Relaxed point defects in Ba4OF6 (P42/nmc)

Each is one defect in a periodic cell, named by the atoms that it adds and removes. Nearby atoms may have rearranged, and its site needn't be the most stable one. Unless it was free, the lattice is the bulk crystal's, which may come from another functional.

Ba in place of one O atom (Ba25F36O5, charge +3, atomic moments summing to 0.2 μB), relaxed in r2SCAN:
66
Lattice="0 8.7012 6.2549 8.7012 0 6.2549 8.7012 8.7012 -6.2549" pbc="T T T"
F 8.52 8.903 -4.694
Ba 8.7 10.886 -2.892
F 6.524 6.553 -1.789
F 4.15 4.568 -1.594
F 8.896 8.497 -1.61
O 6.52 10.849 -1.567
F 8.88 13.286 -1.589
F 13.052 8.726 -1.498
F 11.024 10.898 -1.462
F 2.206 2.177 -1.392
Ba 6.574 4.42 -0.321
Ba 6.479 8.639 -0.253
Ba 15.472 8.304 -0.211
Ba 13.096 10.879 0.044
Ba 2.201 4.38 0.167
Ba 10.647 8.546 0.223
Ba 10.652 13.224 0.229
F 6.53 6.517 1.363
F 4.581 4.192 1.462
O 10.855 6.529 1.543
F 8.459 8.943 1.542
F 8.426 4.067 1.607
O 2.176 6.497 1.576
F 4.563 8.91 1.558
F 13.45 8.945 1.596
F 11.028 10.879 1.591
F 8.48 12.819 1.562
F 13.423 12.827 1.602
O 10.883 15.251 1.566
F 2.136 2.208 1.665
Ba 8.651 6.531 2.845
Ba 4.387 6.56 2.842
Ba 4.261 2.22 2.939
Ba 13.072 6.49 2.89
Ba 8.672 15.212 2.933
Ba 13.074 15.245 2.907
Ba 8.882 2.168 3.327
Ba 4.369 10.867 3.368
Ba 8.754 10.869 3.384
Ba 12.975 10.867 3.624
F 6.529 6.641 4.453
F 15.234 15.09 4.47
F 8.916 4.555 4.636
F 4.138 8.447 4.694
F 8.953 8.435 4.679
F 12.793 8.456 4.689
O 6.581 10.907 4.657
F 8.983 13.29 4.695
F 12.78 13.307 4.713
F 4.341 4.337 4.768
F 10.816 10.859 4.951
Ba 6.75 4.749 6.033
Ba 6.571 8.758 5.958
Ba 15.181 12.991 6.034
Ba 2.207 8.738 6.458
Ba 10.862 8.702 6.526
Ba 10.852 12.979 6.556
F 6.513 6.628 7.665
F 15.254 15.13 7.67
F 8.493 4.147 7.799
F 4.574 8.894 7.764
F 13.249 12.816 7.814
F 8.45 8.962 7.854
F 10.89 10.84 8.038
Ba 8.701 6.528 9.098
F 8.95 8.477 10.916

Ba in place of one O atom (Ba25F36O5, charge +1, atomic moments summing to 0.2 μB), relaxed in r2SCAN:
66
Lattice="0 8.7012 6.2549 8.7012 0 6.2549 8.7012 8.7012 -6.2549" pbc="T T T"
F 8.612 8.763 -4.651
Ba 8.602 10.888 -3.001
F 6.515 6.5 -1.75
F 4.177 4.552 -1.593
F 8.859 8.483 -1.604
F 8.86 13.288 -1.606
F 12.889 8.656 -1.472
O 6.515 10.856 -1.471
F 10.924 10.892 -1.452
F 2.222 2.181 -1.403
Ba 6.577 4.358 -0.248
Ba 15.492 8.418 -0.17
Ba 6.491 8.625 -0.247
Ba 13.195 10.89 0.017
Ba 2.204 4.392 0.162
Ba 10.663 8.59 0.221
Ba 10.667 13.182 0.227
F 6.525 6.499 1.374
F 8.562 4.137 1.545
F 4.515 4.198 1.457
O 10.85 6.512 1.536
F 13.183 8.83 1.519
F 13.186 12.949 1.531
F 2.063 2.205 1.595
O 2.226 6.532 1.578
F 4.599 8.892 1.585
F 8.435 8.933 1.567
F 10.982 10.875 1.618
F 8.46 12.808 1.58
O 10.865 15.235 1.583
Ba 4.409 6.513 2.892
Ba 8.65 6.524 2.851
Ba 13.062 6.485 2.882
Ba 13.072 15.286 2.907
Ba 4.185 2.206 2.974
Ba 8.678 15.178 2.95
Ba 8.829 2.188 3.299
Ba 4.374 10.854 3.376
Ba 8.782 10.856 3.388
Ba 13.068 10.874 3.52
F 6.555 6.64 4.503
F 15.24 15.15 4.48
F 8.96 4.603 4.636
F 4.16 8.448 4.698
F 8.986 8.443 4.682
F 12.832 8.457 4.666
O 6.593 10.885 4.656
F 8.984 13.25 4.711
F 12.832 13.292 4.679
F 4.206 4.408 4.779
F 10.893 10.863 4.895
Ba 6.585 8.761 6.03
Ba 15.204 13.044 6.024
Ba 6.778 4.655 6.076
Ba 2.195 8.718 6.451
Ba 10.924 8.713 6.512
Ba 10.909 12.983 6.524
F 6.524 6.621 7.689
F 4.506 8.885 7.733
F 15.241 15.158 7.703
F 8.619 4.296 7.82
F 8.581 8.935 7.794
F 13.279 12.815 7.82
F 10.936 10.852 8.003
Ba 8.723 6.578 9.111
F 8.979 8.467 10.927

Ba in place of one O atom (Ba25F36O5, charge -3, atomic moments summing to 1 μB), relaxed in r2SCAN:
66
Lattice="0 8.7012 6.2549 8.7012 0 6.2549 8.7012 8.7012 -6.2549" pbc="T T T"
F 8.694 8.718 -4.588
Ba 8.578 10.826 -3.038
F 6.513 6.464 -1.703
F 8.747 13.052 -1.736
F 4.16 4.528 -1.554
F 8.725 8.545 -1.598
F 2.216 2.198 -1.454
F 13.022 8.748 -1.526
F 10.928 10.832 -1.487
O 6.492 10.827 -1.374
Ba 6.547 4.277 -0.196
Ba 6.471 8.594 -0.224
Ba 15.577 8.385 -0.114
Ba 13.186 10.874 0.03
Ba 10.698 8.479 0.105
Ba 10.655 13.284 0.057
Ba 2.152 4.341 0.184
F 6.469 6.473 1.403
F 4.416 4.286 1.502
F 8.616 4.278 1.494
F 13.098 8.744 1.515
F 8.444 8.887 1.526
F 2.082 2.149 1.583
F 4.564 8.911 1.593
F 11.01 10.838 1.63
F 8.478 12.738 1.6
F 13.261 12.966 1.569
O 10.939 15.181 1.638
O 10.823 6.523 1.699
Ba 4.266 2.159 2.913
Ba 13.034 6.482 2.943
Ba 8.593 6.559 2.873
Ba 4.284 6.529 2.986
Ba 8.78 15.128 2.97
Ba 13.014 15.266 2.998
Ba 8.762 2.289 3.243
Ba 8.824 10.823 3.331
Ba 4.358 10.899 3.341
Ba 13.124 10.866 3.496
F 6.51 6.673 4.537
O 6.6 10.88 4.531
F 15.225 15.147 4.455
F 4.349 4.325 4.74
F 8.949 4.68 4.652
F 8.984 8.469 4.693
F 12.83 8.464 4.688
F 4.283 8.63 4.674
F 8.868 13.088 4.712
F 12.977 13.157 4.703
F 10.906 10.894 4.879
Ba 15.289 13.095 6.047
Ba 6.575 8.829 6.106
Ba 6.745 4.695 6.164
Ba 2.142 8.558 6.338
Ba 10.922 13.129 6.413
Ba 10.913 8.761 6.513
O 10.924 6.56 7.689
F 4.421 8.771 7.713
F 6.591 6.689 7.755
F 8.652 8.929 7.804
F 13.26 12.863 7.805
F 15.158 15.144 7.82
F 8.642 4.343 7.861
F 10.924 10.938 7.952
Ba 8.828 6.586 9.265
F 8.876 8.759 10.78

Ba in place of one O atom (Ba25F36O5, charge -5, atomic moments summing to 0.6 μB), relaxed in r2SCAN:
66
Lattice="0 8.7012 6.2549 8.7012 0 6.2549 8.7012 8.7012 -6.2549" pbc="T T T"
F 8.701 8.745 -4.599
Ba 8.58 10.865 -3.072
F 8.768 13.043 -1.677
F 4.291 4.427 -1.565
F 6.522 6.538 -1.641
F 8.733 8.612 -1.595
F 13.011 8.735 -1.552
F 2.229 2.201 -1.5
O 6.523 10.867 -1.523
F 10.942 10.871 -1.536
Ba 6.569 4.341 -0.159
Ba 15.557 8.345 -0.088
Ba 6.514 8.744 -0.104
Ba 6.585 12.987 -0.09
Ba 13.183 10.825 0.017
Ba 10.721 8.454 0.076
Ba 10.715 13.33 0.056
F 2.087 2.182 1.528
F 4.415 4.307 1.481
F 8.649 4.266 1.525
F 6.533 6.521 1.481
F 13.102 8.732 1.515
F 13.193 12.983 1.52
O 2.194 6.518 1.57
O 10.849 6.493 1.565
F 4.427 8.766 1.568
F 8.61 8.763 1.557
F 10.993 10.835 1.596
F 8.651 12.911 1.604
F 6.452 15.136 1.618
O 10.948 15.24 1.639
Ba 4.24 2.194 2.887
Ba 4.3 6.531 2.991
Ba 8.745 6.532 2.983
Ba 12.958 6.505 3.039
Ba 8.781 15.186 2.998
Ba 13.005 15.259 3.025
Ba 8.788 2.226 3.196
Ba 4.457 10.875 3.246
Ba 8.672 10.852 3.252
Ba 13.104 10.885 3.47
F 15.198 15.104 4.511
F 8.78 4.456 4.642
F 6.523 6.65 4.562
F 4.369 4.297 4.72
F 4.287 8.623 4.68
F 8.795 8.608 4.681
F 12.968 8.607 4.708
O 6.573 10.907 4.706
F 8.834 13.113 4.683
F 12.992 13.149 4.716
F 10.858 10.856 4.81
Ba 6.554 8.828 6.129
Ba 6.727 4.674 6.184
Ba 10.871 4.44 6.324
Ba 2.15 8.607 6.319
Ba 10.872 8.617 6.391
Ba 10.904 13.079 6.379
F 4.403 8.782 7.738
F 8.652 4.348 7.837
F 6.549 6.654 7.798
F 8.647 8.843 7.794
F 13.141 12.97 7.819
F 10.93 10.867 7.892
Ba 8.813 6.553 9.298
F 8.857 8.742 10.792

O in place of one Ba atom (Ba23F36O7, charge -1, atomic moments summing to 0.8 μB), loosely relaxed in r2SCAN:
66
Lattice="0 8.7012 6.2549 8.7012 0 6.2549 8.7012 8.7012 -6.2549" pbc="T T T"
F 7.89 9.003 -4.39
Ba 8.395 6.642 -3.383
Ba 8.748 10.906 -2.912
F 6.423 6.565 -1.761
F 4.12 4.628 -1.581
F 8.924 8.468 -1.564
F 12.806 8.452 -1.58
F 8.984 13.32 -1.58
F 10.876 10.902 -1.327
Ba 6.495 4.389 -0.274
Ba 6.501 8.731 -0.292
Ba 15.244 8.721 -0.313
Ba 2.167 4.235 0.234
Ba 10.868 8.735 0.228
Ba 10.899 12.985 0.155
F 6.534 6.581 1.308
F 8.462 4.139 1.516
O 10.841 6.535 1.506
F 4.575 8.998 1.477
F 8.451 9.013 1.521
F 13.221 8.973 1.52
F 8.517 12.949 1.498
F 13.268 12.94 1.484
F 4.616 4.138 1.555
O 10.872 15.427 1.636
F 10.885 10.93 1.682
F 2.176 2.342 1.909
O 10.884 14.505 2.639
Ba 8.649 6.536 2.818
Ba 12.995 6.541 2.837
Ba 4.382 6.573 2.814
Ba 13.377 15.346 2.846
Ba 4.316 2.188 3.341
Ba 13.052 10.942 3.311
Ba 8.744 10.966 3.336
Ba 8.73 2.15 3.36
Ba 4.266 10.866 3.394
F 6.544 6.527 4.422
F 4.326 8.502 4.524
F 15.308 15.196 4.484
F 8.977 8.523 4.575
F 12.819 8.529 4.608
O 6.561 10.946 4.614
F 12.896 13.34 4.647
O 6.502 2.238 4.692
F 10.842 2.324 4.742
F 4.088 4.64 4.666
F 8.931 4.635 4.652
O 15.21 10.927 4.678
F 8.854 13.367 4.668
F 10.902 10.934 4.791
Ba 6.562 4.419 5.933
Ba 6.548 8.709 5.9
Ba 15.22 13.092 5.984
Ba 10.886 8.77 6.443
Ba 10.87 13.05 6.427
F 6.682 6.537 7.523
F 15.078 15.221 7.553
O 10.916 6.55 7.709
F 8.543 8.963 7.706
F 8.438 4.146 7.805
F 13.254 12.841 7.783
F 10.875 10.918 7.921
F 5.175 9.007 8.077
Ba 8.773 6.583 9.077
F 8.728 8.51 10.783
